Relaxed point defects in Se3Cd4S5Mg4 (P-4m2)

Each is one defect in a periodic cell, named by the atoms that it adds and removes. Nearby atoms may have rearranged, and its site needn't be the most stable one. Unless it was free, the lattice is the bulk crystal's, which may come from another functional.

One interstitial Mg atom (Cd32Mg33S40Se24, charge +2), loosely relaxed in r2SCAN:
129
Lattice="8.3233 8.3233 0 -8.3233 8.3233 0 0 0 23.2825" pbc="T T T"
Se -0.03 8.323 0.002
Se 4.16 8.324 0.003
Se -8.303 8.323 0.083
Se -4.214 8.325 0.085
Cd -0.204 2.258 1.629
Cd -3.996 6.066 1.631
Cd 0.004 6.254 1.629
Cd 4.128 6.257 1.632
Mg -6.259 8.324 1.619
Cd -0.002 10.39 1.63
Cd 4.124 10.392 1.632
Cd -4.001 10.585 1.633
Cd -0.199 14.387 1.629
Se -6.257 6.285 3.161
Se -6.262 10.363 3.161
Se -2.035 6.242 3.298
Se 2.066 6.227 3.259
Se 6.171 6.241 3.3
Se -2.039 10.406 3.299
Se 2.062 10.42 3.259
Se 6.166 10.408 3.3
Cd -2.083 4.164 4.931
Cd 2.078 4.224 4.946
Cd -2.076 8.324 4.932
Cd 2.075 8.324 4.897
Cd 6.224 8.325 4.932
Cd 2.077 12.424 4.944
Cd -2.083 12.485 4.931
Cd -6.25 8.324 4.994
S 0.003 4.146 6.365
S -4.173 4.179 6.363
S -4.16 8.323 6.373
S 0.005 8.324 6.367
S 4.144 8.324 6.368
S 8.307 8.324 6.374
S -4.173 12.469 6.364
S 0.004 12.502 6.365
Mg -0.002 2.08 7.724
Mg -4.168 6.245 7.723
Mg -0.001 6.243 7.705
Mg 4.157 6.242 7.705
Mg -4.167 10.402 7.723
Mg -0.001 10.404 7.705
Mg 4.157 10.406 7.705
Mg -0.002 14.568 7.724
S -6.246 6.248 9.011
S -2.082 6.243 8.998
S 2.078 6.239 8.998
S 6.236 6.242 9
S -6.246 10.399 9.01
S -2.081 10.404 8.998
S 2.078 10.409 8.997
S 6.236 10.406 9
Mg -2.083 4.163 10.341
Mg 2.079 4.163 10.342
Mg -2.078 8.323 10.342
Mg 2.079 8.324 10.334
Mg 6.236 8.324 10.342
Mg -2.083 12.484 10.341
Mg 2.08 12.484 10.342
Mg -6.243 8.324 10.357
S -0.002 4.163 11.645
S 4.16 4.163 11.646
S 0.001 8.323 11.646
S 4.157 8.323 11.647
S -0.002 12.483 11.645
S 4.161 12.484 11.646
S -4.158 8.323 11.652
S 8.317 8.323 11.651
Mg -0.004 2.084 12.97
Mg -4.161 6.239 12.971
Mg 0 6.243 12.97
Mg 4.159 6.243 12.97
Mg -4.161 10.408 12.971
Mg 0 10.403 12.97
Mg 4.159 10.404 12.97
Mg -0.004 14.562 12.969
S -2.084 2.082 14.293
S 2.079 2.087 14.29
S -2.081 6.24 14.294
S 2.079 6.245 14.294
S 6.24 6.241 14.293
S -2.081 10.406 14.294
S 2.079 10.401 14.294
S 2.078 14.559 14.29
Mg -2.084 4.161 15.601
Mg 2.078 4.167 15.601
Mg -6.246 8.323 15.582
Mg -2.078 8.323 15.595
Mg 2.079 8.323 15.607
Mg 6.236 8.323 15.595
Mg -2.085 12.485 15.601
Mg 2.077 12.479 15.601
S 0 0 16.912
S -0.004 4.168 16.929
S 4.158 4.169 16.93
S -4.168 8.323 16.91
S -0.005 8.323 16.931
S 4.163 8.323 16.932
S -0.004 12.479 16.929
S 4.158 12.477 16.93
Cd -0.004 2.077 18.359
Cd -4.176 6.246 18.356
Cd -0.009 6.246 18.39
Cd 4.157 6.247 18.392
Cd -4.173 10.4 18.356
Cd -0.007 10.4 18.389
Cd 4.16 10.399 18.391
Cd -0.006 14.569 18.359
Se -2.065 2.077 20.023
Se 2.075 2.099 20.009
Se -2.113 6.244 20.019
Se 2.074 6.258 20.024
Se -2.111 10.4 20.019
Se 2.076 10.388 20.024
Se 2.072 14.549 20.009
Se -2.067 14.568 20.023
Cd -6.259 8.324 21.527
Cd -2.081 4.163 21.605
Cd 2.08 4.175 21.604
Cd -2.023 8.322 21.582
Cd 2.065 8.324 21.645
Cd 6.15 8.323 21.584
Cd -2.081 12.482 21.604
Cd 2.08 12.471 21.603
Se -0.005 4.213 23.24
Se 4.163 4.218 23.239
Se -0.004 12.43 23.239
Se 4.162 12.43 23.239

One interstitial Cd atom (Cd33Mg32S40Se24, charge +2), relaxed in r2SCAN:
129
Lattice="8.3233 8.3233 0 -8.3233 8.3233 0 0 0 23.2825" pbc="T T T"
Se -4.117 8.324 0.013
Se -0.006 8.318 0.006
Se 4.162 8.324 0.007
Se 8.273 8.316 0.013
Cd -0.18 2.237 1.626
Cd -3.985 6.078 1.629
Cd 0.018 6.245 1.631
Cd 4.157 6.25 1.631
Cd -6.246 8.319 1.596
Cd 0.007 10.391 1.63
Cd 4.143 10.397 1.632
Cd -4 10.568 1.631
Cd -0.161 14.389 1.632
Se 2.073 2.102 3.22
Se 2.088 14.538 3.222
Se -2.023 6.247 3.295
Se 2.087 6.235 3.252
Se 6.197 6.246 3.295
Se -2.033 10.401 3.294
Se 2.075 10.409 3.252
Se 6.185 10.402 3.295
Cd -2.08 4.163 4.917
Cd -2.069 8.325 4.935
Cd 2.082 8.322 4.896
Cd 6.229 8.325 4.934
Cd -2.081 12.485 4.917
Cd 2.081 4.281 4.989
Cd -6.243 8.322 4.996
Cd 2.08 12.361 4.993
S -4.155 4.17 6.374
S -0.005 4.152 6.374
S -4.152 8.323 6.375
S 0.013 8.323 6.369
S 4.15 8.322 6.37
S 8.312 8.323 6.375
S -4.155 12.475 6.373
S -0.006 12.493 6.375
Mg 0.001 2.078 7.722
Mg -4.162 6.244 7.722
Mg -0.003 6.247 7.712
Mg 4.165 6.246 7.712
Mg -4.162 10.402 7.722
Mg -0.003 10.399 7.713
Mg 4.166 10.399 7.712
Mg 0 14.568 7.723
S -2.08 2.08 9.004
S -6.243 6.245 9.006
S -2.081 6.242 9.003
S 2.081 6.239 8.996
S 6.242 6.242 9.005
S -6.242 10.401 9.006
S -2.081 10.403 9.004
S 2.082 10.407 8.995
Mg -2.08 4.161 10.342
Mg 2.081 4.163 10.34
Mg -6.242 8.323 10.348
Mg -2.079 8.323 10.343
Mg 2.081 8.323 10.333
Mg 6.241 8.323 10.344
Mg -2.081 12.484 10.342
Mg 2.082 12.483 10.34
S -0.001 0 11.648
S -4.161 4.16 11.645
S 0.001 4.162 11.644
S 4.161 4.162 11.645
S -4.16 8.323 11.647
S 0.003 8.323 11.643
S 4.159 8.323 11.642
S 0.001 12.484 11.644
Mg -0.001 2.082 12.967
Mg -4.159 6.241 12.967
Mg 0.002 6.244 12.966
Mg 4.161 6.244 12.966
Mg -4.159 10.405 12.967
Mg 0.002 10.403 12.966
Mg 4.161 10.403 12.966
Mg -0.001 14.564 12.966
S -2.082 2.081 14.288
S 2.081 2.083 14.285
S -2.079 6.242 14.288
S 2.081 6.245 14.289
S 6.242 6.242 14.288
S -2.079 10.404 14.288
S 2.081 10.401 14.29
S 2.081 14.563 14.285
Mg -2.081 4.161 15.592
Mg 2.081 4.164 15.59
Mg -6.242 8.323 15.581
Mg -2.075 8.323 15.592
Mg 2.082 8.323 15.6
Mg 6.239 8.323 15.591
Mg -2.08 12.485 15.592
Mg 2.081 12.482 15.59
S 0.001 4.164 16.916
S 4.161 4.164 16.917
S -8.32 8.323 16.909
S -4.163 8.323 16.909
S -0.001 8.323 16.925
S 4.164 8.322 16.924
S 0.001 12.483 16.917
S 4.161 12.482 16.917
Cd 0.007 2.078 18.352
Cd -4.167 6.245 18.352
Cd 0.005 6.24 18.374
Cd 4.157 6.24 18.374
Cd -4.167 10.401 18.353
Cd 0.006 10.406 18.375
Cd 4.158 10.405 18.374
Cd 0.006 14.568 18.353
Se -2.065 2.097 20.003
Se 2.081 2.104 20.003
Se -2.096 6.224 20.003
Se 2.081 6.26 20.018
Se -2.095 10.421 20.003
Se 2.082 10.387 20.018
Se -2.066 14.547 20.003
Se 2.081 14.545 20.003
Cd -6.247 8.326 21.52
Cd -1.933 8.322 21.521
Cd 6.085 8.323 21.519
Cd -2.079 4.161 21.617
Cd 2.081 4.179 21.6
Cd 2.078 8.324 21.643
Cd -2.08 12.484 21.618
Cd 2.085 12.469 21.598
Se 0.004 4.206 23.242
Se 4.159 4.21 23.242
Se 0.006 12.43 23.239
Se 4.16 12.437 23.242

S in place of one Mg atom (Cd32Mg31S41Se24, charge -2), loosely relaxed in r2SCAN:
128
Lattice="8.3233 8.3233 0 -8.3233 8.3233 0 0 0 23.2825" pbc="T T T"
Cd -4.161 6.237 1.62
Cd -0.018 6.224 1.624
Cd 4.157 6.228 1.603
Cd -4.186 10.399 1.642
Cd 0.006 10.399 1.608
Cd 4.198 10.402 1.64
Cd -0.002 2.065 1.676
Cd 0.015 14.553 1.651
Se -6.219 6.228 3.23
Se -2.092 6.189 3.22
Se 2.077 6.176 3.187
Se 6.228 6.228 3.195
Se -2.075 10.381 3.203
Se 2.087 10.399 3.201
Se -6.237 10.398 3.254
Se 6.24 10.381 3.266
Cd -2.104 8.284 4.838
Cd 2.045 8.271 4.79
Cd -2.066 12.476 4.842
Cd -6.298 8.314 4.923
Cd 6.262 8.277 4.933
Cd 2.135 12.467 4.876
Cd -1.974 4.13 4.958
Cd 2 4.145 4.957
S -4.153 8.3 6.319
S -0.012 8.34 6.28
S 4.081 8.252 6.268
S -4.138 12.449 6.293
S 0.024 12.431 6.295
S -0.008 16.497 6.295
S 0.013 4.197 6.403
S 4.196 12.438 6.356
Mg -4.155 6.219 7.649
Mg 4.169 6.198 7.625
Mg 0.031 6.255 7.602
Mg 0.019 10.382 7.638
Mg -0.005 14.516 7.63
Mg 4.277 10.312 7.672
Mg -4.171 10.388 7.684
S 6.701 9.768 8.264
S 2.098 6.25 8.968
S -2.059 6.38 8.962
S -6.136 10.414 9.007
S -2.043 10.406 8.97
S 2.073 10.379 8.96
S -2.089 14.437 8.971
S 2.094 14.545 8.974
S 5.554 10.774 9.769
Mg 2.121 4.122 10.235
Mg 6.27 8.288 10.168
Mg -6.246 8.379 10.224
Mg 2.103 8.311 10.29
Mg -2.079 8.392 10.332
Mg -2.073 12.438 10.33
Mg 2.131 12.473 10.285
Mg -2.037 4.551 10.529
S 4.171 8.224 11.63
S 8.32 8.32 11.606
S 0.034 12.483 11.643
S 0.088 4.255 11.696
S -4.161 8.334 11.661
S 0.02 8.34 11.658
S -4.144 12.483 11.671
S -4.225 4.313 11.789
Mg 4.24 10.392 12.803
Mg 0.001 2.094 12.869
Mg -4.168 10.409 12.946
Mg 0.01 14.586 12.92
Mg 4.179 6.214 12.974
Mg 0.072 6.299 13.012
Mg 0.043 10.418 12.957
Mg -4.198 6.352 13.066
S -2.059 2.088 14.244
S 2.152 10.403 14.246
S 2.068 2.088 14.279
S -2.048 6.273 14.309
S -2.059 10.412 14.281
S -2.052 14.569 14.3
S 2.125 6.259 14.356
S 2.036 14.607 14.35
Mg -2.066 4.158 15.564
Mg 2.088 4.152 15.603
Mg 6.263 8.343 15.57
Mg -6.26 8.365 15.623
Mg -2.054 8.351 15.608
Mg 2.128 8.363 15.601
Mg -2.056 12.487 15.592
Mg 2.112 12.475 15.564
S -0.009 0.019 16.94
S -4.139 4.166 16.904
S 0.002 4.163 16.915
S -4.15 8.336 16.91
S 0.034 8.341 16.915
S 4.2 8.337 16.925
S -4.142 12.482 16.914
S 0.032 12.476 16.906
Cd 0 2.097 18.412
Cd -4.144 6.247 18.382
Cd 4.185 6.245 18.389
Cd 0.022 6.251 18.385
Cd -4.145 10.409 18.401
Cd 0.022 10.413 18.403
Cd 4.188 10.417 18.396
Cd 0.021 14.56 18.383
Se -2.072 2.083 20.03
Se -6.224 6.243 20.006
Se -2.063 6.246 20.004
Se 2.099 6.238 20.008
Se -6.231 10.401 20.012
Se -2.063 10.403 20.012
Se 2.103 10.403 20.013
Se -2.058 14.566 20.01
Cd 2.073 4.158 21.649
Cd -2.078 8.323 21.649
Cd 2.095 8.319 21.645
Cd -2.075 12.486 21.646
Cd 2.091 12.485 21.645
Cd -2.072 4.172 21.651
Cd -6.242 8.32 21.651
Cd 6.262 8.317 21.659
Se -4.16 12.464 23.244
Se 0 4.132 23.265
Se -4.155 4.154 23.255
Se -8.31 8.317 23.276
Se -4.158 8.323 23.257
Se 0.009 8.308 23.25
Se 4.173 8.325 23.256
Se 0.009 12.487 23.251

S in place of one Cd atom (Cd31Mg32S41Se24, charge +2), loosely relaxed in r2SCAN:
128
Lattice="8.3233 8.3233 0 -8.3233 8.3233 0 0 0 23.2825" pbc="T T T"
Se -0.009 4.135 0.019
Se -0.005 8.32 0.017
Se -0.002 12.514 0.022
Se -0.008 0.057 0.066
Cd -4.172 10.412 1.52
Cd 4.181 10.411 1.51
Cd -4.163 6.245 1.617
Cd -0.002 6.243 1.632
Cd 4.153 6.242 1.616
Cd 0.006 10.414 1.636
Cd -0.003 14.567 1.666
S 0.005 2.071 1.823
Se -1.885 2.064 3.171
Se 1.896 2.066 3.183
Se -6.231 6.238 3.246
Se -2.087 6.236 3.235
Se 2.081 6.235 3.238
Se 6.223 6.232 3.244
Se -2.151 10.399 3.211
Se 2.164 10.401 3.209
Cd -2.047 4.265 4.936
Cd 2.05 4.264 4.941
Cd -6.268 8.207 4.95
Cd 6.273 8.201 4.945
Cd -2.075 8.332 4.863
Cd 2.078 8.334 4.862
Cd -2.076 12.457 4.874
Cd 2.08 12.46 4.869
S -4.166 8.335 6.32
S 0.002 8.326 6.321
S 4.171 8.336 6.318
S -4.173 12.462 6.32
S 0.003 12.476 6.326
S 4.177 12.461 6.316
S 0.001 0.005 6.385
S 0 4.147 6.383
Mg 0 2.077 7.743
Mg -4.157 6.237 7.667
Mg 4.161 6.239 7.668
Mg 0.001 6.268 7.696
Mg -4.167 10.399 7.695
Mg 0.002 10.399 7.677
Mg 4.171 10.399 7.692
Mg 0.002 14.535 7.701
S -6.231 6.233 8.973
S -2.086 6.246 8.974
S 2.089 6.246 8.973
S -6.235 10.401 9.003
S -2.08 10.401 8.975
S 2.085 10.401 8.974
S 6.236 10.401 9.004
S -2.088 14.557 8.973
Mg -2.082 4.17 10.335
Mg 2.085 4.169 10.334
Mg -6.238 8.311 10.336
Mg -2.081 8.325 10.328
Mg 2.083 8.325 10.328
Mg 6.24 8.311 10.336
Mg -2.082 12.478 10.328
Mg 2.085 12.478 10.328
S -4.162 4.162 11.64
S 0.001 4.166 11.638
S 4.164 4.163 11.639
S -4.158 8.321 11.64
S 0.001 8.323 11.636
S 4.16 8.321 11.64
S 0.002 12.484 11.634
S 0.001 16.642 11.638
Mg 0 2.081 12.97
Mg -4.161 6.242 12.97
Mg 0.001 6.245 12.973
Mg 4.162 6.242 12.97
Mg -4.16 10.404 12.968
Mg 0.001 10.404 12.971
Mg 4.161 10.404 12.969
Mg 0 14.562 12.971
S -2.084 2.083 14.295
S 2.084 2.083 14.294
S -6.241 6.241 14.292
S -2.082 6.246 14.293
S 2.083 6.245 14.293
S 6.241 6.24 14.292
S -2.082 10.406 14.296
S 2.082 10.405 14.296
Mg -2.092 4.167 15.607
Mg 2.089 4.166 15.607
Mg -6.236 8.323 15.603
Mg -2.083 8.324 15.61
Mg 2.082 8.324 15.61
Mg 6.233 8.321 15.604
Mg -2.083 12.487 15.612
Mg 2.081 12.487 15.61
S -4.168 4.175 16.948
S -0.001 4.172 16.92
S 4.165 4.174 16.949
S -4.161 8.318 16.943
S -0.001 8.332 16.935
S 4.159 8.315 16.945
S 0 12.486 16.937
S -0.001 16.642 16.918
Cd -0.002 2.083 18.353
Cd -4.172 6.248 18.425
Cd -0.001 6.247 18.381
Cd 4.164 6.245 18.428
Cd -4.148 10.405 18.389
Cd -0.004 10.407 18.402
Cd 4.143 10.405 18.387
Cd -0.002 14.57 18.382
Se -2.074 2.088 20.003
Se 2.069 2.088 20.004
Se -2.067 6.259 20.044
Se 2.061 6.25 20.049
Se -2.083 10.413 20.043
Se 2.078 10.415 20.042
Se -2.059 14.577 20.059
Se 2.054 14.579 20.059
Cd 2.082 4.148 21.608
Cd -2.094 4.155 21.595
Cd -2.078 8.34 21.649
Cd 2.061 8.339 21.642
Cd -6.236 8.361 21.616
Cd 6.222 8.36 21.612
Cd -2.067 12.485 21.647
Cd 2.064 12.487 21.648
Se -4.143 4.192 23.259
Se 4.141 4.188 23.26
Se -4.185 8.306 23.27
Se 4.171 8.302 23.265

S in place of one Cd atom (Cd31Mg32S41Se24, charge +1, atomic moments summing to 0.7 μB), relaxed in r2SCAN:
128
Lattice="8.3233 8.3233 0 -8.3233 8.3233 0 0 0 23.2825" pbc="T T T"
Se -0.002 8.32 0.017
Se -0.001 12.482 0.014
Cd -0.003 6.155 1.535
Cd -4.204 10.41 1.51
Cd 4.208 10.41 1.506
Cd -0.003 14.642 1.536
Cd -4.168 6.247 1.628
Cd 4.161 6.247 1.628
Cd 0.003 10.403 1.646
S 0.005 2.003 2.2
Se -2.06 6.247 3.215
Se 2.055 6.248 3.215
Se -2.171 10.405 3.211
Se 2.178 10.405 3.21
Se -2.059 14.565 3.217
Se 2.054 14.566 3.218
Se -1.951 2.081 3.366
Se 1.958 2.082 3.372
Cd -2.073 8.327 4.847
Cd 2.076 8.328 4.847
Cd -2.074 12.483 4.847
Cd 2.076 12.482 4.846
Cd -2.058 4.312 4.957
Cd 2.06 4.315 4.96
Cd -6.257 8.181 4.96
Cd 6.26 8.182 4.957
S -4.149 8.321 6.342
S 0.001 8.33 6.326
S 4.152 8.321 6.341
S -4.153 12.48 6.338
S 0.001 12.475 6.327
S 4.155 12.48 6.336
S 0 4.176 6.412
S 0.001 16.629 6.407
Mg 0.001 2.077 7.72
Mg -4.16 6.238 7.684
Mg 4.162 6.239 7.685
Mg 0.001 6.28 7.708
Mg -4.16 10.401 7.682
Mg 0.001 10.402 7.67
Mg 4.162 10.401 7.681
Mg 0.001 14.526 7.706
S -2.086 6.248 8.994
S 2.088 6.248 8.994
S -6.233 10.401 8.995
S -2.078 10.403 8.983
S 2.081 10.403 8.983
S 6.234 10.402 8.995
S -2.086 14.555 8.993
S 2.088 14.555 8.992
Mg -2.082 4.163 10.33
Mg 2.083 4.163 10.329
Mg -6.24 8.316 10.33
Mg -2.084 8.329 10.332
Mg 2.085 8.329 10.332
Mg 6.241 8.317 10.33
Mg -2.084 12.476 10.332
Mg 2.085 12.476 10.332
S -4.16 4.16 11.641
S 0.001 4.161 11.634
S 4.161 4.161 11.641
S -8.323 8.322 11.635
S -4.163 8.324 11.641
S 0 8.324 11.636
S 4.163 8.324 11.641
S 0.001 12.483 11.635
Mg 0 2.08 12.966
Mg -4.162 6.242 12.969
Mg 0 6.242 12.965
Mg 4.161 6.242 12.969
Mg -4.165 10.404 12.97
Mg 0 10.404 12.968
Mg 4.165 10.404 12.971
Mg 0 14.565 12.965
S -2.078 2.082 14.288
S 2.078 2.082 14.288
S -6.244 6.244 14.282
S -2.079 6.243 14.282
S 2.079 6.243 14.283
S 6.244 6.244 14.282
S -2.082 10.405 14.282
S 2.082 10.405 14.282
Mg -2.082 4.165 15.608
Mg 2.08 4.165 15.608
Mg -6.244 8.323 15.606
Mg -2.079 8.324 15.602
Mg 2.078 8.324 15.603
Mg 6.242 8.323 15.606
Mg -2.08 12.487 15.603
Mg 2.078 12.487 15.602
S -4.167 4.168 16.917
S -0.001 4.173 16.921
S 4.164 4.168 16.917
S -4.159 8.323 16.916
S -0.001 8.336 16.921
S 4.158 8.322 16.917
S -0.001 12.48 16.92
S -0.001 16.642 16.921
Cd -0.003 2.084 18.386
Cd -4.165 6.246 18.396
Cd 4.16 6.245 18.397
Cd -0.002 6.256 18.393
Cd -4.145 10.406 18.383
Cd -0.003 10.408 18.409
Cd 4.139 10.406 18.382
Cd -0.002 14.56 18.393
Se 2.092 2.09 19.99
Se -2.082 6.275 20.023
Se 2.078 6.271 20.024
Se -2.084 10.411 20.037
Se 2.079 10.41 20.037
Se 6.226 10.415 19.989
Se -2.081 14.551 20.023
Se 2.078 14.552 20.024
Cd -2.048 4.173 21.596
Cd 2.044 4.169 21.598
Cd -6.269 8.335 21.593
Cd 6.262 8.335 21.59
Cd -2.08 8.34 21.659
Cd 2.073 8.339 21.656
Cd -2.079 12.484 21.656
Cd 2.076 12.484 21.655
Se -0.004 0.068 23.23
Se -0.003 4.08 23.239
Se -4.128 4.192 23.26
Se 4.125 4.191 23.261
Se -4.199 8.304 23.263
Se 4.192 8.303 23.261

Se in place of one Mg atom (Cd32Mg31S40Se25, charge +2), loosely relaxed in r2SCAN:
128
Lattice="8.3233 8.3233 0 -8.3233 8.3233 0 0 0 23.2825" pbc="T T T"
Se -4.158 8.309 0
Se 0 8.33 0.001
Se 4.157 8.309 0
Se 0 12.475 0.001
Cd -0.001 2.078 1.535
Cd -4.162 6.242 1.618
Cd -0.001 6.24 1.579
Cd 4.159 6.241 1.618
Cd -4.131 10.404 1.572
Cd -0.001 10.403 1.615
Cd 4.127 10.404 1.57
Cd -0.001 14.564 1.582
Se -2.077 2.08 3.188
Se 2.073 2.079 3.191
Se -2.063 6.258 3.257
Se 2.061 6.254 3.258
Se -2.087 10.404 3.254
Se 2.085 10.404 3.254
Se -2.065 14.549 3.255
Se 2.063 14.552 3.257
Cd -2.217 4.144 4.755
Cd 2.214 4.141 4.759
Cd -6.112 8.341 4.761
Cd 6.112 8.339 4.756
Cd -2.067 8.337 4.862
Cd 2.067 8.335 4.86
Cd -2.066 12.471 4.863
Cd 2.064 12.473 4.861
S -0.005 0.067 6.304
S -0.006 4.084 6.315
S -4.164 4.167 6.363
S 4.162 4.164 6.364
S -4.161 8.322 6.365
S 0.001 8.308 6.362
S 4.161 8.319 6.362
S 0 12.497 6.364
Mg -4.085 10.405 7.619
Mg 4.08 10.404 7.607
Se -0.004 2.083 7.662
Mg -4.162 6.245 7.675
Mg 4.162 6.242 7.675
Mg 0.001 6.285 7.723
Mg 0.001 10.402 7.671
Mg 0.001 14.526 7.718
S -2.073 2.084 9.012
S -6.243 6.243 8.985
S -2.08 6.245 8.985
S 2.081 6.243 8.986
S -6.234 10.407 9.031
S -2.078 10.404 8.994
S 2.082 10.404 8.992
S -2.079 14.564 8.984
Mg -2.072 8.333 10.337
Mg 2.075 8.331 10.335
Mg -2.071 12.477 10.336
Mg 2.075 12.478 10.334
Mg -2.064 4.258 10.403
Mg 2.072 4.251 10.403
Mg -6.252 8.236 10.4
Mg 6.259 8.229 10.399
S -4.161 8.333 11.63
S 0.002 8.321 11.637
S 4.167 8.335 11.625
S -4.159 12.477 11.631
S 0.003 12.488 11.638
S 4.166 12.475 11.626
S 0.002 0.002 11.667
S 0.002 4.16 11.67
Mg 0.001 2.08 13.029
Mg -4.16 6.242 12.988
Mg 4.164 6.245 12.988
Mg 0.002 6.263 13.01
Mg -4.159 10.405 12.999
Mg 0.002 10.404 12.984
Mg 4.162 10.404 12.998
Mg 0.002 14.547 13.009
S -6.235 6.24 14.288
S -2.086 6.244 14.289
S 2.089 6.246 14.288
S 6.238 6.242 14.289
S -6.235 10.404 14.299
S -2.077 10.404 14.287
S 2.081 10.404 14.286
S 6.237 10.404 14.299
Mg -2.083 4.165 15.635
Mg 2.085 4.166 15.634
Mg -6.238 8.319 15.634
Mg -2.082 8.327 15.63
Mg 2.083 8.327 15.631
Mg 6.24 8.32 15.636
Mg -2.082 12.482 15.629
Mg 2.083 12.481 15.63
S 0.001 4.163 16.928
S -8.322 8.322 16.929
S -4.159 8.323 16.932
S 0.001 8.324 16.927
S 4.161 8.323 16.933
S -4.159 12.485 16.932
S 0.001 12.484 16.927
S 4.161 12.484 16.932
Cd 0 2.081 18.413
Cd -4.161 6.242 18.413
Cd 0 6.244 18.411
Cd 4.162 6.242 18.413
Cd -4.159 10.404 18.414
Cd 0 10.405 18.414
Cd 4.159 10.404 18.415
Cd 0 14.564 18.411
Se -2.08 6.244 20.028
Se 2.08 6.244 20.029
Se -6.241 10.404 20.031
Se -2.08 10.404 20.035
Se 2.08 10.404 20.035
Se 6.241 10.404 20.031
Se -2.081 14.563 20.028
Se 2.081 14.563 20.028
Cd -2.091 4.164 21.632
Cd 2.091 4.164 21.631
Cd -6.228 8.32 21.631
Cd -2.078 8.321 21.64
Cd 2.078 8.321 21.64
Cd 6.228 8.32 21.631
Cd -2.077 12.486 21.64
Cd 2.077 12.487 21.64
Se -4.165 4.175 23.28
Se 0 4.172 23.256
Se 4.165 4.174 23.28
Se 0 16.632 23.255

Se in place of one Mg atom (Cd32Mg31S40Se25, charge -2), relaxed in r2SCAN:
128
Lattice="8.3233 8.3233 0 -8.3233 8.3233 0 0 0 23.2825" pbc="T T T"
Se 0 0.011 0.004
Se -4.16 4.173 0.008
Se 0.004 4.171 0.002
Se 4.162 4.172 0.008
Se -4.16 8.337 0.013
Se 0.006 8.341 0.005
Se 4.163 8.34 0.012
Se 0.009 12.495 0
Cd 0.018 2.089 1.627
Cd -4.156 6.252 1.64
Cd 0.01 6.254 1.625
Cd 4.167 6.255 1.636
Cd -4.154 10.417 1.642
Cd 0.01 10.42 1.632
Cd 4.158 10.419 1.643
Cd 0.017 14.576 1.63
Se -2.066 2.071 3.233
Se -2.066 6.249 3.249
Se 6.258 6.268 3.242
Se -6.235 6.258 3.262
Se 2.084 6.255 3.253
Se -6.237 10.407 3.257
Se -2.066 10.429 3.251
Se 2.078 10.429 3.263
Cd -2.042 4.145 4.861
Cd 2.075 4.168 4.888
Cd -6.244 8.334 4.912
Cd -2.054 8.34 4.871
Cd 2.09 8.34 4.889
Cd 6.262 8.336 4.902
Cd -2.045 12.52 4.882
Cd 2.071 12.509 4.915
S 4.18 4.195 6.308
S -4.134 8.345 6.331
S 4.17 8.343 6.339
S 4.198 12.445 6.303
S 0.006 0.015 6.377
S 0.005 4.143 6.359
S 0.009 8.334 6.353
S 0 12.544 6.384
Mg -4.085 6.212 7.594
Mg -4.124 10.452 7.641
Mg 0.002 6.23 7.687
Mg 4.163 6.259 7.675
Mg 0.013 10.435 7.671
Mg 4.189 10.404 7.709
Mg 0.001 2.074 7.752
Mg -0.019 14.627 7.796
S -6.133 6.2 8.871
S 2.085 6.248 8.942
S -6.181 10.451 8.945
S -2.078 6.245 8.961
S 6.177 6.282 9.013
S -2.065 10.428 8.964
S 2.084 10.425 8.972
S 6.239 10.402 9.027
Mg -5.99 8.335 10.18
Mg -2.039 8.328 10.29
Mg 2.032 8.316 10.283
Mg -2.078 12.521 10.326
Mg 2.078 12.521 10.324
Mg -2.017 4.162 10.396
Mg 2.038 4.184 10.376
Mg 6.239 8.401 10.544
S 0.236 16.101 11.118
S -4.175 4.174 11.635
S 0.016 4.307 11.608
S -4.062 8.335 11.645
S -0.004 8.366 11.628
S -4.154 12.484 11.622
S -0.001 12.462 11.642
S 4.023 8.302 11.654
Se -0.848 0.876 12.778
Mg 0.003 6.26 12.936
Mg -4.174 6.248 12.97
Mg 4.109 6.219 12.973
Mg -4.144 10.429 13.008
Mg -0.012 10.416 12.97
Mg 4.09 10.401 12.966
Mg -0.058 14.614 12.989
S -6.261 6.262 14.299
S -2.089 6.296 14.301
S 2.058 6.265 14.335
S -6.087 10.438 14.349
S -2.049 10.388 14.33
S 2.022 10.425 14.334
S -2.149 14.425 14.313
S 5.925 10.494 14.5
Mg 6.312 8.305 15.407
Mg -6.247 8.402 15.546
Mg 2.089 4.129 15.575
Mg -2.072 4.242 15.625
Mg -2.087 8.332 15.643
Mg 2.099 8.336 15.627
Mg 2.075 12.517 15.614
Mg -2.112 12.425 15.671
S 4.211 8.292 16.901
S 8.314 8.32 16.903
S -4.179 4.214 16.968
S 0.008 4.192 16.955
S 4.145 4.174 17.001
S -4.169 8.311 16.964
S 0.008 8.335 16.97
S -0.002 12.491 16.968
Cd -0.023 2.074 18.349
Cd 4.196 10.386 18.315
Cd 0.013 6.249 18.421
Cd -4.178 6.262 18.442
Cd 4.167 6.274 18.406
Cd -4.19 10.394 18.399
Cd 0.011 10.414 18.432
Cd -0.013 14.6 18.388
Se -2.088 2.098 20.024
Se 2.048 2.089 20.035
Se -2.093 10.42 20.045
Se 2.128 10.416 20.018
Se -2.076 6.26 20.058
Se 2.091 6.265 20.06
Se 6.247 6.265 20.056
Se 2.055 14.584 20.059
Cd -2.08 4.168 21.648
Cd 2.084 4.169 21.645
Cd 6.241 8.355 21.65
Cd 2.088 12.489 21.641
Cd -6.242 8.347 21.657
Cd -2.08 8.346 21.659
Cd 2.088 8.356 21.651
Cd -2.079 12.505 21.653
